Relaxed point defects in LaZnPO (P4/nmm)

Each is one defect in a periodic cell, named by the atoms that it adds and removes. Nearby atoms may have rearranged, and its site needn't be the most stable one. Unless it was free, the lattice is the bulk crystal's, which may come from another functional.

O in place of one La atom (La15O17P16Zn16, charge -2, atomic moments summing to 0.7 μB), loosely relaxed in r2SCAN+rVV10:
64
Lattice="-8.0303 -8.0303 0 8.0303 -8.0303 0 0 -8.0303 8.8698" pbc="T T T"
O -2.989 -13.048 0.02
O -4.987 -11.066 0.034
O -1.019 -11.004 0.01
O 3.044 -11.017 0.034
O -2.988 -9.047 0.029
O 1.008 -9.035 0.023
O 5.04 -9.037 0.017
O -1.003 -7.027 0.033
O 3.002 -7.028 0.01
O -2.987 -5.006 0.03
O 1.008 -5.018 0.024
O -1.019 -3.049 0.009
O -0.616 -15.032 1.207
La 1.009 -11.13 1.222
La -3.11 -7.026 1.236
La 1 -7.027 1.247
La 1.008 -2.923 1.223
La -3.006 -11.039 1.258
La 5.025 -11.044 1.259
La 5.066 -7.029 1.28
P -1.018 -17.132 3.007
P -5.008 -13.05 3.003
P -1.022 -12.977 3.009
P 3.047 -13.025 2.991
P -4.983 -9.055 2.992
P -0.997 -9.043 3.025
P 3.023 -9.033 3.005
P -0.995 -5.012 3.023
Zn 1.015 -17.037 4.34
Zn 1.012 -13.075 4.335
Zn -2.991 -17.074 4.432
Zn -0.966 -15.055 4.381
Zn 2.999 -15.054 4.384
Zn -7.008 -13.037 4.42
Zn -2.994 -13.041 4.433
Zn 5.016 -13.039 4.434
Zn 3.037 -11.055 4.441
Zn -4.996 -11.027 4.439
Zn -3.016 -9.044 4.437
Zn 1.022 -9.047 4.422
Zn -1.013 -19.079 4.495
Zn -5 -15.057 4.452
Zn -1.014 -11.035 4.501
Zn -1.002 -7.027 4.46
P 1.018 -19.034 5.849
P -2.964 -15.058 5.848
P 1.017 -15.055 5.84
P 1.019 -11.082 5.85
P 5.024 -15.056 5.879
P -3.015 -11.052 5.922
P 5.018 -11.033 5.922
P 1.018 -7.026 5.855
La -0.951 -20.992 7.6
La -0.952 -9.124 7.596
La 3.031 -17.069 7.671
La -5.046 -17.02 7.665
La -1.004 -17.045 7.662
La -5.045 -13.093 7.665
La -1.004 -13.07 7.663
La 3.033 -13.046 7.673
O 0.99 -20.884 8.673
O -4.864 -15.057 8.729
O 7.003 -15.06 8.655
O 0.988 -9.227 8.675

O in place of one Zn atom (La16O17P16Zn15, charge -2), loosely relaxed in r2SCAN+rVV10:
64
Lattice="-8.0303 -8.0303 0 8.0303 -8.0303 0 0 -8.0303 8.8698" pbc="T T T"
O -0.962 -15.074 0.013
O -0.988 -11.093 0.036
O -3.015 -9.06 0.021
O 1.022 -9.08 0.044
O -0.991 -7.049 0.003
O 5.052 -5.054 0.002
La 1.046 -11.073 1.247
La 5.048 -11.081 1.188
La 1.016 -7.052 1.247
La 5.03 -7.065 1.214
La 1.029 -3.044 1.215
La 1.042 -15.072 1.271
La -3.025 -11.086 1.253
La -3.007 -7.032 1.259
P -1.01 -17.148 2.918
P 3.046 -12.975 2.933
P -4.952 -9.148 2.852
P 3.041 -8.988 2.947
P -4.988 -13.101 2.974
P -1.009 -9.054 2.985
P -1.003 -5.063 2.991
P -0.941 -13.158 3.109
Zn 1.212 -17 4.239
Zn 1.129 -12.826 4.287
Zn -5.015 -15.06 4.437
Zn 4.89 -13.188 4.431
Zn -7.016 -13.035 4.414
Zn -4.988 -11.057 4.364
Zn 7.022 -11.076 4.405
Zn 3.063 -10.986 4.368
Zn 5.039 -9.058 4.398
Zn -3.146 -8.906 4.401
Zn 1.016 -8.932 4.385
Zn -1.019 -15.23 4.459
Zn -2.991 -13.081 4.456
Zn -1.016 -10.999 4.467
Zn -1.025 -7.037 4.48
P 1.019 -19.029 5.802
P 5.035 -11.058 5.85
P 1.04 -10.841 5.823
P 0.84 -15.454 5.948
P -3.058 -15.1 5.877
P 5.061 -15.079 5.903
P -3.015 -11.051 5.852
P 1.025 -6.965 5.866
O 1.247 -13.821 5.988
La -0.984 -21.11 7.621
La -4.997 -17.075 7.617
La 3.015 -17.092 7.579
La -4.99 -13.07 7.595
La -0.926 -13.1 7.554
La 3.04 -13.073 7.562
La -0.981 -9.042 7.602
La -1.01 -17.119 7.668
O 3.029 -19.097 8.824
O 5.035 -17.086 8.834
O 3.013 -15.081 8.828
O -2.976 -13.082 8.816
O -0.962 -11.087 8.802
O 3.029 -11.082 8.819
O 1.028 -21.105 8.857
O -7.005 -17.073 8.864
O -4.998 -15.061 8.865
O 1.025 -13.089 8.853

P in place of one O atom (La16O15P17Zn16, charge -1), loosely relaxed in r2SCAN+rVV10:
64
Lattice="-8.0303 -8.0303 0 8.0303 -8.0303 0 0 -8.0303 8.8698" pbc="T T T"
O 3.015 -10.994 0.015
O 3.016 -3.055 0.014
O -0.999 -3.012 -0.001
La 5.031 -11.051 1.242
La -2.999 -11.031 1.242
La 0.996 -11.048 1.242
La 1.023 -7.024 1.234
La 5 -7.025 1.238
La 0.996 -3 1.241
La -2.833 -7.024 1.328
La 0.818 -15.053 1.356
P -1.012 -17.075 3.003
P -5.014 -13.053 3.003
P -1.011 -13.036 3.003
P 3.018 -13.037 2.989
P -5.011 -9.041 2.987
P -0.984 -9.042 3.002
P 3.016 -9.029 3.005
P -0.986 -5.008 3.001
Zn -1.003 -19.072 4.44
Zn -3.013 -17.057 4.43
Zn 1.02 -17.055 4.42
Zn 3.021 -15.055 4.419
Zn -3.013 -13.056 4.429
Zn 1.02 -13.056 4.424
Zn 5.019 -13.057 4.425
Zn 3.017 -11.067 4.424
Zn -5.011 -11.013 4.418
Zn -1.003 -11.04 4.439
Zn -3.01 -9.023 4.423
Zn 1.018 -9.026 4.431
Zn 1.017 -5.024 4.428
Zn -5.019 -15.056 4.467
Zn -1.027 -15.056 4.457
Zn -0.978 -7.024 4.47
P 1 -19.055 5.859
P -2.998 -15.057 5.878
P 1.017 -15.056 5.86
P 5.024 -15.056 5.867
P 0.998 -11.056 5.862
P 5.038 -11.056 5.868
P -2.992 -11.024 5.865
P 0.997 -7.024 5.876
La -5.016 -17.245 7.518
La -5.011 -12.862 7.516
La -0.986 -21.067 7.623
La -1.005 -17.076 7.618
La 3.019 -17.043 7.627
La 3.02 -13.067 7.626
La -1.005 -13.035 7.615
La -0.986 -9.043 7.623
O -0.952 -15.055 8.842
O 0.927 -20.999 8.865
O -0.999 -19.069 8.869
O -2.929 -17.142 8.862
O 1.015 -17.054 8.862
O 5.015 -17.056 8.866
P -5.028 -15.055 8.866
O 3.016 -15.055 8.868
O 6.985 -15.055 8.858
O 1.015 -13.055 8.861
O 5.015 -13.055 8.865
O -2.93 -12.966 8.857
O 0.928 -9.114 8.861

La in place of one O atom (La17O15P16Zn16, charge +1), loosely relaxed in r2SCAN+rVV10:
64
Lattice="-8.0303 -8.0303 0 8.0303 -8.0303 0 0 -8.0303 8.8698" pbc="T T T"
O -2.976 -13.077 0.002
O -0.989 -11.062 0.007
O 1.018 -9.03 0.002
O 5.055 -9.007 0.001
O -1 -7.025 0.003
O 1.018 -5.022 0
O -0.989 -2.991 0.005
O -0.829 -15.057 0.09
O 3.031 -7.025 0.051
La 1.033 -11.039 1.241
La 1.033 -3.014 1.24
La -2.983 -11.057 1.313
La 5.046 -11.027 1.312
La -2.97 -7.026 1.264
La 0.999 -7.025 1.289
La 5.058 -7.027 1.276
La 0.792 -15.058 1.989
P -1.059 -9.064 2.918
P -1.059 -4.988 2.919
P 2.985 -13.079 3.008
P -4.99 -13.009 2.96
P 3.044 -9.073 2.959
P -5.046 -9.009 3.008
P -1.058 -17.079 3.115
P -1.057 -13.041 3.117
Zn -1.128 -7.026 4.243
Zn 0.995 -9.12 4.3
Zn 3.034 -7.024 4.301
Zn 0.992 -4.928 4.307
Zn 5 -13.087 4.426
Zn 3.016 -11.086 4.384
Zn 7.046 -11.091 4.403
Zn -5.016 -11.001 4.386
Zn -0.984 -10.993 4.4
Zn -3.03 -8.998 4.425
Zn 1.004 -17.111 4.549
Zn 3.034 -15.06 4.487
Zn -3.056 -13.047 4.485
Zn 1.004 -13.01 4.546
Zn 4.974 -9.036 4.485
Zn -1.102 -15.063 4.581
P 0.895 -7.026 5.464
P 5.056 -11.106 5.835
P -2.974 -10.977 5.835
P 1.015 -19.102 5.874
P -3.123 -15.057 5.945
P 0.995 -15.059 5.885
P 5.037 -15.057 5.87
P 1.017 -11.011 5.867
La -4.749 -17.433 7.404
La -4.75 -12.681 7.404
La -1.087 -21.017 7.59
La -0.957 -17.059 7.624
La 3.025 -16.992 7.615
La -0.957 -13.053 7.622
La 3.026 -13.121 7.614
La -1.088 -9.097 7.589
La -6.517 -15.057 8.087
O 1.093 -21.063 8.824
O -6.938 -17.081 8.822
O 3.067 -19.008 8.866
O -3.022 -17.065 8.857
O -3.022 -13.049 8.856
O 3.068 -11.106 8.866

La in place of one O atom (La17O15P16Zn16, charge +3), loosely relaxed in r2SCAN+rVV10:
64
Lattice="-8.0303 -8.0303 0 8.0303 -8.0303 0 0 -8.0303 8.8698" pbc="T T T"
O -2.968 -13.088 0.005
O -0.985 -11.063 0.007
O 3.075 -10.957 0.003
O -3.03 -9.045 0
O 1.019 -9.024 0.009
O 5.062 -8.997 0.004
O -1.008 -7.026 0.006
O 1.018 -5.03 0.007
O 3.076 -3.097 0.004
O -0.985 -2.991 0.003
O -0.795 -15.058 0.071
O 3.032 -7.026 0.054
La 1.04 -11.028 1.233
La 1.039 -3.026 1.23
La -2.977 -11.064 1.313
La 5.054 -11.02 1.311
La -2.97 -7.026 1.25
La 1 -7.026 1.293
La 5.066 -7.028 1.265
La 0.81 -15.059 2.003
P -1.05 -9.08 2.909
P -1.053 -4.967 2.908
P 2.984 -13.076 2.979
P -4.995 -13.012 2.96
P 3.037 -9.074 2.96
P -5.045 -9.01 2.977
P -1.056 -17.065 3.089
P -1.055 -13.054 3.092
Zn -1.148 -7.019 4.241
Zn 0.991 -9.128 4.286
Zn 3.023 -7.029 4.335
Zn 0.989 -4.913 4.285
Zn 5.006 -13.072 4.392
Zn 3.014 -11.084 4.391
Zn 7.054 -11.072 4.433
Zn -5.015 -11.002 4.391
Zn -0.974 -11.01 4.43
Zn -3.02 -9.009 4.389
Zn 1.018 -17.114 4.511
Zn 3.045 -15.058 4.5
Zn -3.063 -13.052 4.469
Zn 1.017 -13.006 4.518
Zn 4.967 -9.034 4.469
Zn -1.131 -15.064 4.632
P 0.868 -7.021 5.453
P 5.058 -11.093 5.841
P -2.972 -10.991 5.84
P 1.025 -19.074 5.88
P 0.98 -15.06 5.869
P 5.032 -15.057 5.865
P 1.025 -11.037 5.877
P -3.164 -15.058 5.98
La -4.76 -17.457 7.446
La -4.76 -12.659 7.445
La -1.091 -21.003 7.6
La -0.959 -17.059 7.649
La 3.022 -16.981 7.628
La -0.959 -13.056 7.646
La 3.022 -13.133 7.628
La -1.092 -9.111 7.598
La -6.568 -15.057 8.061
O 1.12 -21.053 8.807
O -6.91 -17.092 8.804
O -3.03 -13.04 8.868

La in place of one O atom (La17O15P16Zn16, charge +5), loosely relaxed in r2SCAN+rVV10:
64
Lattice="-8.0303 -8.0303 0 8.0303 -8.0303 0 0 -8.0303 8.8698" pbc="T T T"
O -0.99 -11.065 0.001
O 5.057 -8.991 0.001
O -1.004 -7.026 0.016
O 3.01 -7.026 0.045
O 5.058 -5.061 0
O -0.99 -2.988 0.001
O -0.836 -15.056 0.174
La -3.011 -11.054 1.243
La 1.049 -11.026 1.197
La 5.019 -11.03 1.241
La 1.048 -3.028 1.196
La 1.014 -7.026 1.281
La 4.972 -7.025 1.289
La -2.801 -7.026 1.373
La 0.513 -15.058 2.006
P 2.946 -13.138 2.908
P -5.08 -8.946 2.908
P -5.037 -13.025 2.985
P 2.994 -9.059 2.984
P -0.991 -9.021 2.955
P -0.995 -5.032 2.956
P -1.102 -17.097 3.1
P -1.103 -13.02 3.1
Zn 5 -13.13 4.341
Zn 2.988 -11.139 4.312
Zn -5.038 -10.943 4.313
Zn -3.021 -8.953 4.339
Zn -3.087 -13.018 4.439
Zn 7.052 -11.113 4.424
Zn -0.977 -10.972 4.423
Zn 1.006 -9.073 4.392
Zn 4.943 -9.068 4.44
Zn -1.013 -7.026 4.442
Zn 2.978 -7.028 4.39
Zn 1.006 -4.981 4.389
Zn 0.99 -17.088 4.482
Zn 3.005 -15.058 4.455
Zn 0.985 -13.028 4.483
Zn -1.18 -15.061 4.67
P 1.003 -19.04 5.847
P 5.056 -11.17 5.778
P 1.002 -11.075 5.849
P -2.972 -10.914 5.778
P 0.988 -7.027 5.841
P 0.945 -15.058 5.861
P 5.018 -15.057 5.86
P -3.204 -15.058 5.984
La -4.811 -17.62 7.226
La -4.811 -12.491 7.224
La -0.983 -17.057 7.645
La 3.022 -16.942 7.601
La 3.022 -13.172 7.6
La -0.985 -13.056 7.644
La -0.998 -21.109 7.658
La -0.999 -9.003 7.66
La -5.78 -15.057 8.416
O 1.238 -21.212 8.804
O 3.053 -18.974 8.812
O -6.793 -16.932 8.806
O -3.203 -16.944 8.819
O -3.205 -13.172 8.818
O 3.053 -11.14 8.811
O 1 -17.059 8.86
O 0.999 -13.054 8.858

La in place of one O atom (La17O15P16Zn16, charge +2, atomic moments summing to 0.6 μB), loosely relaxed in r2SCAN+rVV10:
64
Lattice="-8.0303 -8.0303 0 8.0303 -8.0303 0 0 -8.0303 8.8698" pbc="T T T"
O -2.945 -13.11 0.005
O 5.086 -8.975 0.006
O 3.04 -7.027 0.055
O -0.7 -15.057 0.177
La 1.04 -11.017 1.211
La 1.041 -3.039 1.211
La -2.986 -11.054 1.281
La 5.045 -11.031 1.281
La -2.906 -7.027 1.288
La 1.002 -7.027 1.265
La 5.047 -7.027 1.302
La 0.603 -15.057 2.239
P 2.961 -13.1 2.948
P -5.068 -8.983 2.944
P -1.02 -9.002 2.93
P -1.017 -5.049 2.933
P -5.031 -13.029 2.976
P 3 -9.056 2.97
P -1.118 -17.148 3.141
P -1.119 -12.966 3.141
Zn 2.998 -11.102 4.326
Zn -5.028 -10.977 4.328
Zn -1.038 -7.024 4.345
Zn 3.004 -7.03 4.344
Zn 5.006 -13.116 4.369
Zn 7.048 -11.152 4.398
Zn -0.984 -10.93 4.396
Zn 0.997 -9.067 4.363
Zn -3.024 -8.966 4.366
Zn 0.999 -4.987 4.373
Zn 0.981 -17.151 4.523
Zn 3.05 -15.057 4.475
Zn -3.095 -13.01 4.483
Zn 0.976 -12.964 4.529
Zn 4.934 -9.074 4.477
Zn -1.213 -15.055 4.623
P 0.952 -7.03 5.712
P 0.969 -15.058 5.802
P 5.049 -11.167 5.804
P -2.98 -10.914 5.805
P 1.013 -19.086 5.861
P 5.043 -15.057 5.861
P 1.012 -11.025 5.859
P -3.178 -15.058 5.963
La -4.78 -17.525 7.311
La -4.78 -12.589 7.311
La -1.024 -21.053 7.613
La -0.973 -17.063 7.609
La 3.047 -16.966 7.606
La -0.972 -13.051 7.609
La 3.047 -13.149 7.604
La -1.024 -9.062 7.613
La -6.274 -15.058 8.383
O 1.147 -21.004 8.714
O 1.147 -9.111 8.715
O 3.08 -18.968 8.846
O 1.012 -17.052 8.838
O -3.084 -17.037 8.818
O -3.083 -13.078 8.817
O 1.013 -13.063 8.836
O 3.081 -11.148 8.844
O -0.996 -19.08 8.867
O -1.008 -15.057 8.85
O -0.995 -11.035 8.867

La in place of one O atom (La17O15P16Zn16, charge +4, atomic moments summing to 0.6 μB), loosely relaxed in r2SCAN+rVV10:
64
Lattice="-8.0303 -8.0303 0 8.0303 -8.0303 0 0 -8.0303 8.8698" pbc="T T T"
O -2.999 -13.064 0.005
O 5.032 -9.018 0.006
O -0.985 -7.026 0.016
O 3.005 -7.027 0.022
O -0.965 -15.056 0.183
La 4.998 -11.057 1.212
La -3.033 -11.029 1.215
La 1.041 -11.042 1.189
La 1.04 -3.015 1.19
La 1.028 -7.027 1.269
La 4.946 -7.025 1.297
La -2.738 -7.027 1.434
La 0.471 -15.056 1.972
P 2.964 -13.141 2.902
P -5.067 -8.944 2.901
P -5.051 -13.021 2.988
P 2.981 -9.061 2.989
P -0.973 -8.994 2.982
P -0.975 -5.059 2.982
P -1.112 -17.15 3.079
P -1.11 -12.966 3.08
Zn 2.988 -11.146 4.3
Zn -5.04 -10.936 4.301
Zn -3.018 -8.95 4.35
Zn 3.012 -15.058 4.444
Zn 5.011 -13.136 4.354
Zn -7.022 -13.043 4.428
Zn -3.074 -13.003 4.425
Zn 7.05 -11.127 4.405
Zn -0.978 -10.957 4.405
Zn 4.956 -9.081 4.426
Zn 1.01 -9.04 4.428
Zn 2.988 -7.025 4.39
Zn 0.972 -17.092 4.452
Zn 0.974 -13.024 4.455
Zn -0.97 -7.026 4.481
Zn -1.164 -15.059 4.609
P 1 -19.04 5.843
P 0.958 -15.059 5.831
P 5.054 -11.172 5.779
P 1.001 -11.074 5.844
P -2.974 -10.912 5.779
P -3.147 -15.057 5.932
P 5.035 -15.059 5.868
P 1.052 -7.027 5.921
La -4.834 -17.573 7.174
La -4.831 -12.537 7.173
La -0.996 -17.053 7.636
La 3.026 -16.967 7.589
La -0.996 -13.06 7.635
La 3.025 -13.146 7.589
La -0.999 -21.126 7.689
La -0.999 -8.984 7.689
La -5.601 -15.059 8.637
O 1.212 -21.263 8.847
O 3.031 -19.009 8.785
O 0.996 -17.066 8.847
O -3.223 -16.899 8.813
O -3.223 -13.217 8.811
O 0.996 -13.049 8.846
O 3.031 -11.105 8.785
O -0.999 -19.083 8.866
O -6.82 -16.883 8.851
O -0.998 -11.03 8.864

La in place of one P atom (La17O16P15Zn16, charge +2), loosely relaxed in r2SCAN+rVV10:
64
Lattice="-8.0303 -8.0303 0 8.0303 -8.0303 0 0 -8.0303 8.8698" pbc="T T T"
O -2.97 -13.018 0.029
O -1.037 -11.055 0.014
O 3.034 -11.05 0.001
O -4.998 -11.031 0.013
O -3.063 -9.062 0.041
O 5.056 -9.064 0.011
O -3.06 -4.993 0.025
O 1.001 -1.023 0
La 1.002 -10.999 1.171
La -3.032 -7.024 1.229
La 4.99 -7.025 1.193
La 0.999 -3.064 1.169
La 0.994 -15.062 1.286
La -3.021 -11.051 1.339
La 5.013 -11.032 1.338
La 0.946 -7.027 1.528
P -1.022 -17.077 2.92
P -5.044 -13.076 2.947
P 3.037 -13.061 2.944
P 2.971 -8.991 2.94
P -0.965 -13.084 2.995
P -5.045 -8.97 3
P -0.973 -9.015 2.96
P -0.961 -5.055 2.952
Zn -2.989 -16.991 4.344
Zn -5.061 -11.015 4.348
Zn 2.989 -11.047 4.339
Zn 7.059 -11.026 4.349
Zn 0.953 -16.966 4.381
Zn -2.979 -13.132 4.364
Zn 1.063 -13.139 4.396
Zn 5.011 -13.121 4.366
Zn -7.013 -13.025 4.424
Zn -0.957 -11.065 4.376
Zn 1.014 -9.052 4.43
Zn -3.034 -8.952 4.375
Zn -5.016 -15.053 4.472
Zn -0.976 -7.027 4.48
Zn -0.841 -15.1 4.639
Zn 2.853 -15.015 4.695
P -3.009 -11.049 5.738
P 5.024 -11.031 5.739
P 0.999 -18.991 5.835
P 1.025 -11.107 5.84
P -3.05 -15.069 5.862
P 5.114 -15.05 5.867
P 1.026 -7.022 5.862
La 0.982 -15.07 7.296
La 3.274 -17.269 7.525
La 3.272 -12.85 7.532
La -0.964 -21.114 7.61
La -1.264 -17.262 7.576
La -5.064 -17.027 7.619
La -5.064 -13.082 7.606
La -1.264 -12.857 7.562
La -0.955 -8.993 7.607
O 1.001 -16.974 8.631
O 3.002 -15.062 8.568
O 0.992 -13.14 8.603
O -0.977 -15.058 8.729
O 1.002 -21.066 8.867
O -5.031 -15.052 8.862
O 7.027 -15.055 8.868
O -1.035 -11.035 8.862

La in place of one P atom (La17O16P15Zn16, charge +4), loosely relaxed in r2SCAN+rVV10:
64
Lattice="-8.0303 -8.0303 0 8.0303 -8.0303 0 0 -8.0303 8.8698" pbc="T T T"
O -2.978 -13.018 0.035
O -1.03 -11.065 0.036
O 3.043 -11.081 0.042
O -4.988 -11 0.046
O -3.038 -9.059 0.044
O 5.052 -9.065 0.035
O -3.037 -4.991 0.041
O -1.03 -2.987 0.036
La 0.996 -15.056 1.25
La 1.004 -11.015 1.198
La -3.001 -7.024 1.205
La 4.983 -7.027 1.187
La 1.002 -3.03 1.197
La -3.008 -11.042 1.359
La 5.022 -11.041 1.36
La 0.953 -7.034 1.554
P -0.987 -17.052 2.966
P -5.049 -13.078 2.957
P -0.986 -13.063 2.962
P 2.983 -13.067 2.959
P -5.045 -9.014 2.962
P -0.985 -9.008 2.968
P 2.986 -9.005 2.959
P -0.981 -5.046 2.966
Zn 2.936 -15.054 4.345
Zn -0.963 -19.062 4.392
Zn -3.004 -17.019 4.383
Zn 0.998 -16.982 4.385
Zn -4.992 -15.056 4.447
Zn -0.927 -15.056 4.382
Zn -3.005 -13.098 4.374
Zn 0.997 -13.127 4.381
Zn 5.007 -13.092 4.379
Zn -7.021 -13.029 4.436
Zn -0.961 -11.053 4.388
Zn -5.059 -11.039 4.386
Zn 2.97 -11.046 4.386
Zn 1.01 -9.054 4.432
Zn -3.022 -8.993 4.385
Zn -1.04 -7.027 4.451
P -3.006 -11.051 5.753
P 5.023 -11.038 5.754
P 1.01 -18.99 5.851
P -2.919 -15.055 5.862
P 4.916 -15.056 5.863
P 1.008 -11.12 5.851
P 1.004 -7.027 5.861
La 1.053 -15.056 7.335
La -0.969 -21.109 7.62
La -1.244 -17.291 7.584
La 3.265 -17.334 7.578
La -5.051 -17.025 7.625
La -5.053 -13.089 7.624
La -1.24 -12.823 7.585
La 3.264 -12.775 7.581
La -0.969 -9.003 7.62
O 1.009 -16.989 8.605
O 2.95 -15.056 8.594
O 1.01 -13.126 8.607
O -0.912 -15.058 8.655
O 1 -21.065 8.856
O -5.006 -15.056 8.858
O 7.012 -15.056 8.856
O 1 -9.045 8.854

La in place of one P atom (La17O16P15Zn16, charge +6), loosely relaxed in r2SCAN+rVV10:
64
Lattice="-8.0303 -8.0303 0 8.0303 -8.0303 0 0 -8.0303 8.8698" pbc="T T T"
O -1.02 -15.056 0.026
O 1.002 -13.035 0.021
O -7.028 -9.048 0.024
O -5.005 -7.026 0.023
O -2.981 -13.019 0.059
O -1.032 -11.07 0.055
O 3.039 -11.08 0.067
O -4.99 -11.005 0.067
O -3.044 -9.06 0.06
O 5.051 -9.063 0.057
O -3.044 -4.994 0.062
O -1.031 -2.982 0.056
La 0.998 -10.996 1.175
La -2.975 -7.027 1.186
La 4.966 -7.029 1.171
La 0.997 -3.057 1.174
La 0.998 -15.056 1.282
La -3.005 -11.036 1.368
La 5.025 -11.044 1.362
La 0.978 -7.025 1.475
P -0.981 -17.035 3.019
P -5.054 -13.074 2.956
P -0.979 -13.078 3.021
P 2.985 -13.083 3.017
P -5.044 -8.998 3.017
P -0.976 -9.006 2.963
P 2.976 -9.007 2.955
P -0.977 -5.046 2.964
Zn 1.007 -17.284 4.245
Zn -1.228 -15.057 4.258
Zn 3.232 -15.055 4.258
Zn 1.008 -12.832 4.252
Zn -3.054 -13.054 4.4
Zn 5.057 -13.053 4.408
Zn -5.025 -11.079 4.42
Zn 7.033 -11.077 4.429
Zn -0.995 -11.005 4.429
Zn 3.004 -11.002 4.417
Zn -2.973 -9.029 4.407
Zn 1.006 -9.03 4.431
Zn 4.976 -9.03 4.4
Zn -0.996 -7.026 4.43
Zn 3.006 -7.026 4.428
Zn 1.006 -5.02 4.431
P -3.009 -11.046 5.789
P 5.019 -11.036 5.789
P 1.008 -19.014 5.87
P -2.952 -15.057 5.875
P 4.956 -15.057 5.885
P 1.008 -11.097 5.871
P 1.008 -7.025 5.877
La 1.041 -15.058 7.205
La -0.957 -21.122 7.646
La -1.259 -17.306 7.597
La 3.275 -17.339 7.592
La -5.06 -13.096 7.649
La -1.258 -12.805 7.601
La 3.273 -12.776 7.589
La -5.062 -17.018 7.651
La -0.957 -8.99 7.65
O 1.01 -16.956 8.534
O 2.902 -15.057 8.512
O 1.01 -13.159 8.535
O -0.888 -15.057 8.566

La in place of one P atom (La17O16P15Zn16, charge +3, atomic moments summing to 0.5 μB), loosely relaxed in r2SCAN+rVV10:
64
Lattice="-8.0303 -8.0303 0 8.0303 -8.0303 0 0 -8.0303 8.8698" pbc="T T T"
O -2.976 -13.016 0.03
O -1.034 -11.058 0.021
O 3.038 -11.063 0.028
O -4.99 -11.02 0.027
O -3.051 -9.061 0.041
O 5.054 -9.066 0.03
O -3.051 -4.99 0.041
O -1.035 -2.995 0.023
La 1 -11.009 1.184
La -3.015 -7.026 1.215
La 4.987 -7.026 1.191
La 1.002 -3.045 1.183
La 0.993 -15.056 1.264
La -3.011 -11.045 1.354
La 5.016 -11.037 1.354
La 0.951 -7.025 1.532
P -0.99 -17.051 2.963
P -5.049 -13.077 2.95
P -0.992 -13.063 2.963
P 3.004 -13.084 2.97
P -5.028 -8.997 2.969
P -0.972 -9.011 2.957
P 2.98 -9.005 2.951
P -0.974 -5.043 2.957
Zn -0.964 -19.058 4.378
Zn -2.994 -17.005 4.365
Zn 1.004 -16.981 4.386
Zn -2.995 -13.108 4.369
Zn 1.004 -13.13 4.383
Zn 5.012 -13.107 4.38
Zn -7.019 -13.029 4.425
Zn -0.962 -11.056 4.38
Zn 2.976 -11.053 4.368
Zn -5.055 -11.028 4.366
Zn 1.011 -9.054 4.427
Zn -3.019 -8.978 4.376
Zn -5.001 -15.057 4.461
Zn -0.871 -15.056 4.508
Zn 2.888 -15.056 4.521
Zn -1.015 -7.028 4.461
P -3.008 -11.048 5.749
P 5.023 -11.034 5.749
P 1.01 -18.995 5.844
P 1.012 -11.118 5.845
P -2.99 -15.057 5.858
P 5.027 -15.059 5.866
P 1.012 -7.025 5.853
La 1.021 -15.057 7.309
La -0.965 -21.113 7.616
La -1.257 -17.274 7.577
La 3.266 -17.298 7.556
La -5.058 -17.028 7.621
La -5.059 -13.084 7.619
La -1.257 -12.839 7.576
La 3.265 -12.816 7.555
La -0.965 -9 7.617
O 1.001 -16.983 8.608
O 2.973 -15.057 8.583
O 1.001 -13.13 8.605
O -0.946 -15.057 8.681
O 1 -21.064 8.861
O -5.018 -15.055 8.859
O 7.017 -15.056 8.861
O 1 -9.049 8.862

La in place of one P atom (La17O16P15Zn16, charge -1, atomic moments summing to 0.5 μB), loosely relaxed in r2SCAN+rVV10:
64
Lattice="-8.0303 -8.0303 0 8.0303 -8.0303 0 0 -8.0303 8.8698" pbc="T T T"
O -0.998 -15.056 0.019
O -1.043 -11.1 0.017
O -5.014 -11.035 0.01
O 3.014 -11.047 0.008
O -3.04 -9.082 0.017
O -3.042 -4.969 0.016
O -1.044 -2.95 0.019
La 1.001 -11.034 1.214
La -3.004 -7.025 1.234
La 4.975 -7.025 1.181
La 1.001 -3.02 1.213
La 1.015 -15.057 1.319
La -3.045 -11.077 1.33
La 4.982 -11.004 1.33
La 0.987 -7.026 1.386
P -1.003 -17.099 2.906
P -1.002 -13.016 2.901
P -0.953 -9.01 2.946
P -0.956 -5.041 2.95
P -5.028 -13.102 2.96
P 2.995 -13.044 2.967
P -5.034 -9.031 2.969
P 3.002 -8.979 2.961
Zn -0.923 -19.05 4.348
Zn -2.945 -13.105 4.349
Zn 4.993 -13.124 4.341
Zn -0.919 -11.064 4.34
Zn 2.963 -11.058 4.348
Zn -5.069 -11.02 4.343
Zn -3.029 -8.959 4.337
Zn -2.946 -17.008 4.353
Zn -0.779 -15.059 4.41
Zn 1.029 -9.005 4.444
Zn -0.935 -7.025 4.429
Zn 1.03 -5.052 4.444
Zn -4.968 -15.055 4.472
Zn 1.04 -16.917 4.673
Zn 1.039 -13.205 4.658
Zn 2.801 -15.06 4.797
P -2.998 -11.038 5.737
P 5.031 -11.045 5.742
P 1.016 -19.167 5.849
P -2.891 -15.055 5.843
P 5.133 -15.057 5.828
P 1.015 -10.956 5.848
P 1.066 -7.03 5.884
La 0.693 -15.054 7.119
La 3.163 -17.212 7.507
La 3.164 -12.9 7.506
La -0.966 -21.14 7.592
La -1.204 -17.339 7.569
La -5.054 -17.044 7.61
La -5.055 -13.069 7.61
La -1.205 -12.773 7.573
La -0.967 -8.973 7.594
O 0.972 -17.044 8.625
O 2.893 -15.056 8.601
O 0.973 -13.068 8.629
O 5.021 -17.059 8.846
O -0.988 -15.056 8.85
O 5.022 -13.051 8.845
O 1.008 -21.087 8.862
O -7.022 -17.058 8.861
O -5.006 -15.056 8.862
